Relaxed structures from a DFT study of an adatom of H on free-standing monolayer 1T-SnSe2

They can include metastable forms and reference structures, such as a clean host or a free molecule. Learned potentials proposed many of the starting structures, and made any amorphous part.

A slab (HSe72Sn36, charge +1), relaxed in HSE06:
109
Lattice="22.9362 0 0 -11.4681 19.8634 0 0 0 19" pbc="T T F"
Se 9.557 14.164 7.262
Se 7.624 10.986 7.427
Se 11.489 10.986 7.427
Se 5.725 1.103 7.503
Se 9.557 1.1 7.492
Se 13.39 1.103 7.503
Se 3.817 4.412 7.505
Se 7.642 4.403 7.485
Se 11.472 4.403 7.484
Se 15.298 4.412 7.504
Se -1.911 7.727 7.523
Se 1.906 7.727 7.507
Se 5.724 7.707 7.477
Se 9.557 7.696 7.456
Se 13.39 7.707 7.476
Se 17.209 7.726 7.506
Se -3.82 11.043 7.501
Se -0.002 11.043 7.502
Se 3.818 11.037 7.481
Se 15.296 11.037 7.48
Se -5.735 14.359 7.493
Se -1.911 14.354 7.5
Se 1.913 14.359 7.494
Se 5.734 14.361 7.459
Se 13.38 14.361 7.458
Se -7.663 17.672 7.507
Se -3.828 17.661 7.499
Se 0.007 17.661 7.499
Se 3.842 17.672 7.508
Se 1.889 1.108 7.551
Se 17.225 1.108 7.55
Se -0.011 4.413 7.553
Se 19.125 4.413 7.553
Se 7.688 17.746 7.564
Se 11.427 17.746 7.563
Se 21.025 1.106 7.652
Sn 9.557 16.264 8.708
Sn 7.645 6.61 9.039
Sn 11.469 6.61 9.038
Sn 5.723 9.909 9.032
Sn 9.557 9.899 8.995
Sn 13.391 9.909 9.031
Sn -7.636 13.24 9.04
Sn 3.814 13.24 9.041
Sn 7.609 13.174 8.968
Sn 11.505 13.174 8.967
Sn 3.835 0.012 9.084
Sn 7.649 0.002 9.06
Sn 11.466 0.002 9.06
Sn 15.279 0.012 9.083
Sn 1.932 3.347 9.095
Sn 5.741 3.313 9.063
Sn 9.557 3.307 9.051
Sn 13.373 3.313 9.062
Sn 17.182 3.347 9.094
Sn -3.826 6.644 9.091
Sn 0.004 6.644 9.091
Sn 3.825 6.628 9.062
Sn 15.289 6.628 9.061
Sn -5.731 9.939 9.059
Sn -1.911 9.945 9.073
Sn 1.909 9.939 9.06
Sn -3.82 13.248 9.063
Sn -0.002 13.248 9.064
Sn -9.55 16.552 9.056
Sn -5.732 16.556 9.064
Sn -1.911 16.557 9.062
Sn 1.911 16.556 9.064
Sn 5.728 16.551 9.057
Sn 0.038 0.075 9.19
Sn 19.076 0.076 9.189
Sn -1.911 3.361 9.154
Se 9.557 12.146 10.517
Se 7.736 15.449 10.495
Se 11.379 15.448 10.495
Se 3.832 2.216 10.644
Se 7.648 2.206 10.622
Se 11.467 2.206 10.622
Se 15.283 2.216 10.643
Se 5.74 5.523 10.618
Se 9.557 5.52 10.605
Se 13.374 5.523 10.618
Se 17.189 5.546 10.65
Se 3.831 8.841 10.619
Se 7.654 8.834 10.585
Se 11.461 8.834 10.584
Se 15.283 8.841 10.617
Se -3.827 8.851 10.641
Se 0.005 8.851 10.641
Se -5.742 12.148 10.619
Se 1.92 12.148 10.62
Se 5.748 12.142 10.587
Se 13.366 12.142 10.586
Se -1.911 12.151 10.631
Se -7.666 15.441 10.617
Se 3.844 15.441 10.618
Se -3.828 15.453 10.626
Se 0.006 15.453 10.627
Se -5.735 18.756 10.632
Se -1.911 18.76 10.625
Se 1.914 18.756 10.632
Se 0.033 2.273 10.717
Se 19.08 2.274 10.716
Se 1.925 5.546 10.65
Se -1.911 5.563 10.681
Se -9.549 18.745 10.663
Se 5.728 18.746 10.663
Se 9.557 18.891 10.897
H 21.026 0.231 11.738

A slab (HSe72Sn36, charge +1), relaxed in HSE06:
109
Lattice="22.9362 0 0 -11.4681 19.8634 0 0 0 19" pbc="T T F"
Se 20.869 1.195 7.591
Se 13.355 1.106 7.825
Se 17.145 1.113 7.765
Se 0.015 4.407 7.802
Se 11.452 4.419 7.838
Se 15.261 4.432 7.802
Se 19.078 4.46 7.764
Se -1.909 7.73 7.826
Se 1.922 7.719 7.843
Se 9.551 7.728 7.847
Se 13.368 7.736 7.837
Se 17.189 7.746 7.824
Se 5.745 14.341 7.841
Se 7.66 17.65 7.8
Se 3.82 17.653 7.826
Se 1.982 1.027 7.903
Se 5.717 1.085 7.914
Se 9.544 1.101 7.862
Se 3.829 4.394 7.861
Se 7.639 4.409 7.86
Se 5.734 7.719 7.854
Se -3.821 11.043 7.856
Se 0.006 11.036 7.851
Se 3.829 11.033 7.851
Se 7.65 11.039 7.852
Se 11.47 11.044 7.856
Se 15.288 11.047 7.858
Se -1.912 14.348 7.874
Se 1.915 14.342 7.851
Se 9.577 14.35 7.856
Se -5.732 14.362 7.905
Se 13.389 14.368 7.906
Se -3.835 17.649 7.908
Se 11.568 17.635 7.897
Se -0.005 17.653 7.857
Se -7.656 17.666 8.028
Sn 22.704 0.135 9.019
Sn 19.038 0.008 9.297
Sn 17.171 3.33 9.334
Sn 20.981 3.375 9.298
Sn 11.472 0 9.413
Sn 15.265 0.004 9.375
Sn 1.914 3.322 9.404
Sn 5.751 3.318 9.441
Sn 9.56 3.315 9.42
Sn 13.367 3.317 9.388
Sn -3.838 6.644 9.375
Sn 0 6.633 9.386
Sn 3.825 6.624 9.417
Sn 7.647 6.625 9.416
Sn 11.463 6.625 9.405
Sn 15.28 6.63 9.387
Sn -5.731 9.93 9.411
Sn -1.906 9.933 9.408
Sn 1.915 9.933 9.413
Sn 5.736 9.932 9.416
Sn 9.555 9.929 9.415
Sn 13.378 9.927 9.416
Sn -7.626 13.215 9.449
Sn -3.808 13.231 9.441
Sn 0.009 13.238 9.423
Sn 3.824 13.24 9.413
Sn 7.645 13.24 9.415
Sn 11.471 13.225 9.435
Sn -1.893 16.547 9.443
Sn 1.914 16.549 9.408
Sn 5.725 16.548 9.385
Sn 9.549 16.546 9.398
Sn -5.694 16.531 9.516
Sn -3.789 19.861 9.455
Sn 3.896 0.008 9.562
Sn 13.41 16.484 9.553
Se -0.044 2.119 10.827
Se 9.615 18.841 10.825
Se 15.303 2.213 10.928
Se 19.123 2.202 10.851
Se -1.917 5.497 10.925
Se 17.204 5.507 10.928
Se 5.753 18.776 10.925
Se 3.803 2.231 11.025
Se 7.654 2.213 11.003
Se 11.477 2.21 10.971
Se 1.888 5.505 10.967
Se 5.727 5.522 10.988
Se 9.557 5.522 10.978
Se 13.382 5.517 10.956
Se -3.816 8.813 10.965
Se 0 8.816 10.968
Se 3.819 8.825 10.979
Se 7.643 8.831 10.98
Se 11.466 8.829 10.976
Se 15.293 8.821 10.969
Se -5.717 12.113 11.001
Se -1.896 12.124 10.99
Se 1.92 12.135 10.981
Se 5.737 12.145 10.978
Se 9.552 12.146 10.985
Se 13.38 12.131 10.997
Se -3.783 15.427 11.035
Se 0.021 15.445 10.99
Se 3.835 15.456 10.967
Se 7.647 15.477 10.963
Se 11.44 15.456 11.019
Se -1.878 18.759 11.004
Se 1.93 18.763 10.966
Se -7.605 15.385 11.074
Se -5.656 18.756 11.077
Se -9.201 18.552 11.409
H -10.474 19.296 11.376

A slab (HSe72Sn36, net moment 1 μB), relaxed in HSE06:
109
Lattice="22.9362 0 0 -11.4681 19.8634 0 0 0 19" pbc="T T F"
Se 11.471 17.487 7.602
Se 9.546 14.301 7.747
Se 17.225 1.126 7.849
Se 11.466 4.394 7.838
Se 15.3 4.408 7.849
Se 9.543 7.71 7.821
Se 13.393 7.711 7.821
Se 7.63 11.005 7.809
Se 11.469 10.998 7.783
Se 15.308 11.007 7.816
Se 13.394 14.303 7.754
Se -5.712 14.353 7.831
Se 5.713 14.35 7.816
Se -7.638 17.672 7.806
Se 3.817 17.654 7.838
Se 7.641 17.669 7.788
Se 5.71 1.124 7.869
Se 9.557 1.107 7.859
Se 13.372 1.107 7.85
Se 1.902 1.214 7.906
Se 21.039 1.215 7.894
Se 3.801 4.403 7.912
Se 7.635 4.406 7.858
Se 19.139 4.406 7.904
Se -1.887 7.731 7.912
Se 1.888 7.73 7.911
Se 5.732 7.723 7.853
Se 17.206 7.726 7.855
Se -3.811 11.036 7.867
Se -0.001 11.028 7.888
Se 3.81 11.032 7.859
Se -1.914 14.358 7.868
Se 1.91 14.356 7.86
Se -3.819 17.656 7.855
Se -0.003 17.661 7.863
Se 0.003 4.404 8.027
Sn 11.468 19.611 9.047
Sn 11.468 13.207 9.317
Sn 9.525 16.487 9.287
Sn 13.411 16.487 9.296
Sn 7.645 0 9.429
Sn 11.468 0.001 9.424
Sn 15.291 0 9.411
Sn 5.748 3.32 9.446
Sn 9.56 3.31 9.415
Sn 13.377 3.309 9.408
Sn 17.19 3.319 9.432
Sn 7.65 6.621 9.41
Sn 11.469 6.615 9.39
Sn 15.287 6.621 9.406
Sn -5.735 9.935 9.412
Sn 5.736 9.935 9.405
Sn 9.556 9.918 9.367
Sn 13.381 9.918 9.37
Sn -3.821 13.247 9.423
Sn 3.821 13.247 9.41
Sn 7.636 13.22 9.358
Sn 15.3 13.22 9.37
Sn 0 13.252 9.44
Sn -5.727 16.548 9.394
Sn 5.726 16.547 9.376
Sn -1.91 16.557 9.431
Sn 1.91 16.556 9.421
Sn -7.641 19.859 9.414
Sn 7.64 19.858 9.392
Sn 20.979 3.369 9.547
Sn -3.836 6.65 9.452
Sn 0.001 6.666 9.521
Sn 3.838 6.651 9.452
Sn -1.914 9.951 9.456
Sn 1.915 9.951 9.453
Sn 1.959 3.372 9.556
Se 11.465 15.453 10.841
Se -9.632 18.738 10.845
Se 9.624 18.739 10.835
Se 11.468 8.84 10.938
Se 9.576 12.136 10.911
Se 13.357 12.134 10.916
Se -7.672 15.459 10.926
Se 7.669 15.46 10.912
Se 3.832 2.186 11.031
Se 7.648 2.215 10.996
Se 11.471 2.209 10.979
Se 15.291 2.212 10.982
Se 19.103 2.181 11.016
Se 5.756 5.52 11.001
Se 9.556 5.514 10.969
Se 13.383 5.512 10.965
Se 17.181 5.514 10.995
Se 7.657 8.837 10.957
Se 15.279 8.833 10.959
Se -3.842 8.86 11.008
Se 0.001 8.875 11.045
Se 3.845 8.863 11.004
Se -5.742 12.142 10.97
Se 5.742 12.144 10.959
Se -1.926 12.155 11.007
Se 1.93 12.156 11.001
Se -3.837 15.457 10.982
Se 0.003 15.469 10.997
Se 3.84 15.458 10.967
Se -5.767 18.739 10.979
Se 5.768 18.739 10.958
Se -1.907 18.758 10.993
Se 1.913 18.757 10.983
Se -1.934 5.574 11.078
Se 1.937 5.581 11.081
H 0.021 1.138 11.329
Se 0.001 2.612 11.398

A slab (HSe72Sn36, charge -1), relaxed in r2SCAN+rVV10:
109
Lattice="22.8928 0 0 -11.4464 19.8258 0 0 0 19" pbc="T T F"
Se 9.54 14.214 7.445
Se 7.634 11.007 7.537
Se 11.445 11.007 7.538
Se 1.907 1.102 7.596
Se 5.724 1.108 7.578
Se 9.539 1.094 7.574
Se 13.355 1.108 7.578
Se 17.172 1.103 7.597
Se -0.026 4.423 7.606
Se 3.832 4.427 7.574
Se 7.62 4.414 7.569
Se 11.458 4.415 7.569
Se 15.246 4.427 7.574
Se 19.105 4.423 7.606
Se -1.907 7.704 7.593
Se 1.905 7.716 7.584
Se 5.717 7.702 7.567
Se 9.539 7.702 7.555
Se 13.361 7.702 7.567
Se 17.174 7.717 7.584
Se -3.821 11.029 7.583
Se 0.007 11.029 7.583
Se 3.796 11.029 7.566
Se 15.283 11.029 7.567
Se -5.718 14.311 7.572
Se -1.907 14.328 7.58
Se 1.904 14.311 7.571
Se 5.718 14.329 7.551
Se 13.361 14.329 7.552
Se -7.653 17.642 7.585
Se -3.802 17.635 7.578
Se -0.012 17.635 7.578
Se 3.84 17.642 7.584
Se 7.577 17.729 7.589
Se 11.503 17.728 7.588
Se 20.986 1.107 7.681
Sn 9.54 16.363 8.927
Sn 9.539 3.309 9.15
Sn 7.632 6.613 9.143
Sn 11.446 6.613 9.143
Sn 5.717 9.912 9.141
Sn 9.539 9.909 9.119
Sn 13.361 9.912 9.141
Sn -7.626 13.225 9.141
Sn 3.812 13.226 9.141
Sn 7.607 13.195 9.106
Sn 11.471 13.195 9.106
Sn 0.048 0.04 9.208
Sn 3.83 0.012 9.168
Sn 7.634 0.005 9.155
Sn 11.445 0.005 9.155
Sn 15.249 0.012 9.168
Sn 19.03 0.042 9.21
Sn -1.907 3.339 9.214
Sn 1.924 3.328 9.163
Sn 5.728 3.313 9.153
Sn 13.35 3.313 9.153
Sn 17.154 3.329 9.163
Sn -3.818 6.625 9.172
Sn 0.004 6.625 9.172
Sn 3.818 6.619 9.155
Sn 15.26 6.62 9.154
Sn -5.722 9.924 9.157
Sn -1.907 9.924 9.165
Sn 1.908 9.925 9.157
Sn -3.815 13.228 9.157
Sn 0.001 13.228 9.157
Sn -9.534 16.523 9.159
Sn -5.724 16.53 9.158
Sn -1.907 16.529 9.156
Sn 1.91 16.53 9.158
Sn 5.721 16.523 9.157
Se 3.843 2.208 10.742
Se 7.623 2.206 10.73
Se 11.455 2.206 10.73
Se 15.236 2.208 10.742
Se 1.92 5.534 10.743
Se 5.728 5.519 10.727
Se 9.539 5.528 10.722
Se 13.35 5.519 10.727
Se 17.158 5.535 10.743
Se -3.83 8.822 10.745
Se 0.016 8.822 10.745
Se 3.805 8.811 10.733
Se 7.65 8.813 10.712
Se 11.428 8.813 10.712
Se 15.274 8.811 10.733
Se -5.727 12.128 10.731
Se -1.907 12.139 10.738
Se 1.913 12.128 10.731
Se 5.735 12.132 10.71
Se 9.539 12.13 10.672
Se 13.344 12.132 10.711
Se -7.653 15.414 10.733
Se -3.803 15.423 10.736
Se -0.011 15.423 10.735
Se 3.839 15.414 10.733
Se 7.617 15.387 10.681
Se 11.462 15.388 10.682
Se -1.907 18.73 10.734
Se -5.718 18.752 10.743
Se 1.904 18.752 10.743
Se 0.005 2.239 10.786
Se 19.074 2.24 10.787
Se -1.907 5.542 10.767
Se -9.521 18.731 10.757
Se 5.707 18.731 10.756
Se 9.538 18.817 10.925
H 20.989 0.336 11.555

A slab (HSe72Sn36, charge -1), relaxed in r2SCAN+rVV10:
109
Lattice="22.8928 0 0 -11.4464 19.8258 0 0 0 19" pbc="T T F"
Se 11.446 17.463 7.635
Se 5.695 1.123 7.846
Se 9.553 1.111 7.846
Se 13.343 1.111 7.848
Se 7.628 4.401 7.843
Se 11.448 4.383 7.838
Se 15.267 4.401 7.846
Se 5.738 7.72 7.832
Se 9.523 7.706 7.821
Se 13.371 7.705 7.821
Se 17.156 7.719 7.833
Se -3.809 11.016 7.834
Se 0.001 11.002 7.847
Se 3.811 11.016 7.836
Se 7.622 10.986 7.81
Se 11.447 10.985 7.791
Se 15.272 10.986 7.809
Se -5.698 14.332 7.811
Se -1.916 14.336 7.836
Se 1.919 14.336 7.838
Se 5.7 14.332 7.814
Se 9.539 14.289 7.76
Se 13.354 14.289 7.76
Se -7.625 17.634 7.795
Se -3.811 17.613 7.831
Se 0.002 17.631 7.846
Se 3.814 17.613 7.834
Se 7.626 17.636 7.799
Se 17.2 1.124 7.851
Se 1.933 1.212 7.868
Se 20.961 1.214 7.875
Se 3.802 4.392 7.872
Se 19.092 4.392 7.877
Se -1.879 7.721 7.867
Se 1.88 7.721 7.867
Se -0.001 4.395 7.977
Sn 11.447 19.607 9.095
Sn 11.447 13.191 9.344
Sn -9.51 16.47 9.322
Sn 9.512 16.469 9.323
Sn 7.63 0.002 9.423
Sn 11.447 0.002 9.427
Sn 15.264 0.002 9.427
Sn 5.737 3.312 9.435
Sn 9.541 3.304 9.422
Sn 13.352 3.304 9.424
Sn 17.157 3.313 9.44
Sn -3.828 6.636 9.433
Sn 3.829 6.634 9.431
Sn 7.635 6.61 9.413
Sn 11.447 6.605 9.407
Sn 15.259 6.611 9.414
Sn -5.725 9.918 9.405
Sn -1.91 9.93 9.427
Sn 1.912 9.93 9.428
Sn 5.726 9.917 9.406
Sn 9.539 9.904 9.388
Sn 13.355 9.905 9.387
Sn -7.622 13.202 9.378
Sn -3.814 13.224 9.406
Sn 0.001 13.227 9.42
Sn 3.816 13.223 9.409
Sn 7.623 13.201 9.381
Sn -5.717 16.52 9.391
Sn -1.907 16.527 9.419
Sn 1.908 16.527 9.421
Sn 5.718 16.52 9.395
Sn -7.625 19.821 9.413
Sn 7.626 19.821 9.418
Sn 1.957 3.356 9.512
Sn 20.937 3.36 9.52
Sn 0.001 6.65 9.485
Se 9.565 12.109 10.95
Se 13.33 12.109 10.949
Se -7.65 15.438 10.948
Se 11.447 15.424 10.888
Se -9.563 18.688 10.896
Se 9.565 18.686 10.898
Se 3.825 2.192 11.03
Se 7.631 2.222 11.009
Se 11.447 2.204 11.003
Se 15.263 2.223 11.013
Se 19.07 2.193 11.035
Se 5.747 5.505 11.007
Se 9.527 5.501 10.993
Se 13.367 5.502 10.994
Se 17.147 5.506 11.01
Se -3.828 8.849 11.002
Se 3.828 8.846 11.002
Se 7.636 8.819 10.98
Se 11.447 8.832 10.972
Se 15.258 8.82 10.98
Se 0 8.855 11.028
Se -5.713 12.114 10.98
Se -1.927 12.124 10.999
Se 1.928 12.123 11
Se 5.714 12.112 10.982
Se -3.825 15.426 10.985
Se 0 15.442 11
Se 3.826 15.426 10.988
Se 7.652 15.437 10.951
Se -5.757 18.703 10.991
Se -1.896 18.717 11.003
Se 1.897 18.716 11.005
Se 5.76 18.704 10.996
Se -1.914 5.562 11.067
Se 1.914 5.557 11.064
H -0.019 1.112 11.22
Se 0.001 2.585 11.365

A slab (HSe72Sn36, charge -1, net moment 2 μB), relaxed in r2SCAN+rVV10:
109
Lattice="22.8928 0 0 -11.4464 19.8258 0 0 0 19" pbc="T T F"
Se 9.544 14.176 7.348
Se 7.623 4.398 7.544
Se 11.455 4.395 7.54
Se 5.717 7.701 7.536
Se 9.535 7.696 7.516
Se 13.368 7.702 7.533
Se 3.802 11.017 7.542
Se 7.621 10.971 7.491
Se 11.457 10.977 7.491
Se 15.277 11.015 7.542
Se 5.713 14.34 7.514
Se 13.357 14.343 7.517
Se 1.899 1.111 7.593
Se 5.716 1.111 7.562
Se 9.542 1.099 7.551
Se 13.355 1.11 7.554
Se 17.192 1.108 7.585
Se -0.017 4.409 7.602
Se 3.822 4.406 7.56
Se 15.258 4.409 7.552
Se 19.101 4.404 7.598
Se -1.902 7.716 7.577
Se 1.899 7.721 7.565
Se 17.174 7.723 7.562
Se -3.818 11.024 7.565
Se 0.004 11.019 7.564
Se -5.716 14.33 7.554
Se -1.911 14.334 7.564
Se 1.909 14.327 7.55
Se -7.648 17.639 7.564
Se -3.811 17.623 7.563
Se -0.004 17.626 7.559
Se 3.835 17.631 7.555
Se 7.632 17.709 7.58
Se 11.448 17.706 7.584
Se 20.983 1.113 7.682
Sn 9.54 16.291 8.812
Sn 7.603 13.169 9.05
Sn 11.476 13.169 9.05
Sn 7.635 0.004 9.138
Sn 11.446 0.003 9.134
Sn 15.252 0.011 9.143
Sn 5.73 3.31 9.136
Sn 9.54 3.304 9.125
Sn 13.351 3.309 9.128
Sn 3.819 6.617 9.135
Sn 7.632 6.604 9.113
Sn 11.448 6.604 9.111
Sn 15.261 6.617 9.13
Sn -5.721 9.923 9.136
Sn -1.907 9.925 9.149
Sn 1.907 9.922 9.137
Sn 5.717 9.9 9.109
Sn 9.54 9.892 9.073
Sn 13.363 9.901 9.107
Sn -7.624 13.22 9.118
Sn -3.814 13.226 9.143
Sn 0.001 13.225 9.141
Sn 3.81 13.218 9.115
Sn -9.531 16.524 9.129
Sn -5.723 16.528 9.143
Sn -1.907 16.527 9.142
Sn 1.909 16.526 9.136
Sn 5.717 16.52 9.121
Sn 3.829 0.013 9.154
Sn 0.042 0.055 9.227
Sn 19.04 0.052 9.221
Sn -1.905 3.345 9.213
Sn 1.927 3.334 9.159
Sn 17.154 3.333 9.15
Sn -3.817 6.628 9.158
Sn 0.005 6.629 9.161
Se 9.545 12.117 10.618
Se 7.688 15.43 10.602
Se 11.391 15.422 10.603
Se 3.835 2.215 10.73
Se 7.63 2.213 10.712
Se 11.455 2.208 10.707
Se 15.248 2.216 10.721
Se 1.92 5.529 10.735
Se 5.736 5.509 10.707
Se 9.538 5.513 10.695
Se 13.354 5.507 10.701
Se 17.154 5.526 10.729
Se -3.826 8.835 10.729
Se 0.013 8.832 10.73
Se 3.818 8.828 10.71
Se 7.649 8.819 10.676
Se 11.432 8.823 10.675
Se 15.263 8.822 10.707
Se -5.727 12.119 10.713
Se -1.909 12.129 10.725
Se 1.922 12.119 10.712
Se 5.739 12.124 10.679
Se 13.332 12.123 10.679
Se -7.657 15.421 10.712
Se -3.811 15.427 10.722
Se 0.001 15.431 10.72
Se 3.845 15.416 10.705
Se -9.519 18.707 10.745
Se -5.724 18.73 10.727
Se -1.901 18.722 10.718
Se 1.908 18.729 10.719
Se 5.715 18.704 10.736
Se 0.02 2.263 10.789
Se 19.06 2.257 10.783
Se -1.903 5.539 10.761
Se 9.535 18.806 10.954
H 20.967 0.28 11.652

A slab (HSe72Sn36, charge -2, net moment 1 μB), relaxed in r2SCAN+rVV10:
109
Lattice="22.8928 0 0 -11.4464 19.8258 0 0 0 19" pbc="T T F"
Se 3.895 4.453 7.467
Se 1.864 1.008 7.596
Se 5.711 1.087 7.571
Se 9.544 1.082 7.59
Se 13.343 1.093 7.603
Se 17.177 1.076 7.622
Se -0.104 4.418 7.598
Se 7.642 4.416 7.561
Se 11.449 4.399 7.586
Se 15.244 4.415 7.592
Se 19.071 4.404 7.609
Se -1.904 7.692 7.604
Se 1.888 7.709 7.576
Se 5.737 7.717 7.563
Se 9.535 7.709 7.575
Se 13.359 7.701 7.586
Se 17.157 7.706 7.594
Se -3.824 11.025 7.6
Se -0.002 11.021 7.596
Se 3.8 11.03 7.594
Se 7.625 11.019 7.587
Se 11.44 11.022 7.586
Se 15.263 11.014 7.59
Se -5.717 14.306 7.597
Se -1.92 14.312 7.603
Se 1.906 14.311 7.608
Se 5.708 14.314 7.605
Se 9.536 14.298 7.591
Se 13.343 14.31 7.591
Se -7.646 17.636 7.598
Se -3.81 17.618 7.591
Se -0.008 17.625 7.606
Se 3.814 17.622 7.612
Se 7.61 17.643 7.621
Se 11.441 17.619 7.605
Se 20.974 1.096 7.687
Sn 2.036 3.379 8.949
Sn 5.75 3.294 9.129
Sn 3.819 6.638 9.132
Sn 7.632 6.61 9.143
Sn 9.542 3.299 9.164
Sn 13.346 3.302 9.175
Sn 17.145 3.308 9.181
Sn 20.933 3.33 9.217
Sn -0.004 6.614 9.179
Sn 11.442 6.607 9.163
Sn 15.254 6.609 9.17
Sn 19.062 6.617 9.185
Sn -1.914 9.91 9.183
Sn 1.898 9.914 9.17
Sn 5.72 9.919 9.167
Sn 9.535 9.91 9.164
Sn 13.351 9.911 9.167
Sn 17.165 9.914 9.175
Sn -3.821 13.215 9.179
Sn -0.008 13.214 9.184
Sn 3.807 13.214 9.183
Sn 7.624 13.211 9.175
Sn 11.442 13.21 9.168
Sn 15.26 13.213 9.172
Sn -5.73 16.519 9.177
Sn -1.916 16.518 9.181
Sn 1.901 16.518 9.189
Sn 5.713 16.513 9.192
Sn 9.528 16.499 9.179
Sn 13.353 16.504 9.179
Sn -7.629 19.821 9.173
Sn -3.82 19.818 9.164
Sn -0.008 19.821 9.18
Sn 3.803 19.822 9.192
Sn 7.607 19.812 9.226
Sn 11.441 19.767 9.216
Se 3.839 2.196 10.703
Se 7.616 2.211 10.736
Se 1.914 5.53 10.706
Se 5.717 5.503 10.699
Se 9.521 5.518 10.735
Se 13.351 5.511 10.748
Se 3.815 8.795 10.74
Se 7.633 8.791 10.736
Se 11.437 8.807 10.744
Se 15.256 8.8 10.748
Se 9.542 12.111 10.747
Se 13.341 12.118 10.747
Se 11.446 2.191 10.755
Se 15.242 2.208 10.765
Se 19.041 2.184 10.801
Se -1.912 5.529 10.775
Se 17.146 5.525 10.76
Se -3.836 8.808 10.766
Se 0.008 8.793 10.759
Se -5.721 12.118 10.756
Se -1.923 12.122 10.762
Se 1.909 12.113 10.76
Se 5.712 12.122 10.758
Se -7.645 15.406 10.761
Se -3.819 15.406 10.759
Se -0.012 15.415 10.766
Se 3.811 15.401 10.769
Se 7.625 15.402 10.764
Se 11.451 15.391 10.756
Se -9.521 18.708 10.771
Se -5.737 18.741 10.753
Se -1.911 18.727 10.757
Se 1.887 18.731 10.768
Se 5.708 18.715 10.786
Se 9.504 18.701 10.799
Se -0.069 2.162 10.946
H 21.637 1.485 11.533

A slab (HSe72Sn36, charge -2, net moment 1 μB), relaxed in r2SCAN+rVV10:
109
Lattice="22.8928 0 0 -11.4464 19.8258 0 0 0 19" pbc="T T F"
Se 15.196 4.444 7.483
Se 17.209 1.003 7.594
Se 1.902 1.077 7.608
Se 5.737 1.093 7.589
Se 9.536 1.082 7.578
Se 13.369 1.088 7.569
Se 0.01 4.404 7.598
Se 3.836 4.414 7.581
Se 7.634 4.398 7.575
Se 11.444 4.413 7.558
Se 19.183 4.421 7.596
Se -1.91 7.692 7.595
Se 1.924 7.705 7.583
Se 5.721 7.701 7.576
Se 9.547 7.707 7.566
Se 13.347 7.711 7.559
Se 17.19 7.707 7.57
Se -3.812 11.018 7.58
Se 0.01 11.024 7.586
Se 3.818 11.013 7.579
Se 7.639 11.021 7.576
Se 11.455 11.016 7.575
Se 15.279 11.027 7.579
Se -5.721 14.311 7.59
Se -1.892 14.311 7.586
Se 1.904 14.306 7.586
Se 5.737 14.31 7.583
Se 9.542 14.3 7.581
Se 13.37 14.314 7.589
Se -7.629 17.621 7.595
Se -3.806 17.625 7.589
Se -0.002 17.618 7.579
Se 3.83 17.635 7.593
Se 7.638 17.617 7.598
Se 11.466 17.641 7.609
Se 20.996 1.098 7.676
Sn 17.053 3.37 8.979
Sn 13.333 3.292 9.133
Sn 11.449 6.608 9.137
Sn 15.263 6.634 9.134
Sn -1.852 3.332 9.206
Sn 1.935 3.307 9.169
Sn 5.734 3.301 9.162
Sn 9.539 3.298 9.154
Sn -3.81 6.613 9.174
Sn 0.018 6.618 9.175
Sn 3.826 6.609 9.159
Sn 7.639 6.606 9.152
Sn -5.712 9.913 9.156
Sn -1.9 9.91 9.169
Sn 1.915 9.913 9.164
Sn 5.73 9.91 9.156
Sn 9.545 9.909 9.153
Sn 13.361 9.917 9.154
Sn -7.621 13.213 9.165
Sn -3.806 13.213 9.165
Sn 0.007 13.214 9.165
Sn 3.819 13.212 9.163
Sn 7.637 13.21 9.159
Sn 11.455 13.211 9.162
Sn -9.528 16.513 9.177
Sn -5.715 16.518 9.17
Sn -1.899 16.517 9.164
Sn 1.915 16.517 9.168
Sn 5.725 16.503 9.173
Sn 9.55 16.499 9.171
Sn -11.421 19.812 9.213
Sn -7.618 19.822 9.176
Sn -3.806 19.82 9.165
Sn 0.006 19.817 9.155
Sn 3.815 19.82 9.173
Sn 7.634 19.767 9.205
Se 7.632 2.189 10.742
Se 11.458 2.209 10.73
Se 15.225 2.185 10.716
Se 1.935 5.524 10.749
Se 5.728 5.51 10.735
Se 9.557 5.517 10.726
Se 13.36 5.504 10.7
Se 17.167 5.549 10.717
Se -3.818 8.798 10.747
Se 3.825 8.8 10.737
Se 7.642 8.807 10.732
Se 11.447 8.793 10.726
Se 15.264 8.801 10.73
Se -5.723 12.114 10.743
Se -1.891 12.122 10.745
Se 1.906 12.117 10.744
Se 5.739 12.115 10.737
Se 9.539 12.11 10.736
Se 13.367 12.123 10.743
Se -3.805 15.415 10.747
Se 0.003 15.404 10.744
Se 7.63 15.39 10.748
Se -1.906 18.725 10.742
Se 1.919 18.734 10.746
Se 0.041 2.187 10.787
Se 3.837 2.207 10.751
Se -1.897 5.528 10.768
Se 0.023 8.809 10.754
Se -7.624 15.402 10.751
Se 3.83 15.404 10.753
Se 11.455 15.402 10.752
Se -9.521 18.714 10.771
Se -5.702 18.728 10.75
Se 5.709 18.703 10.767
Se 9.574 18.702 10.789
Se 19.157 2.159 10.941
H 20.336 1.453 11.517
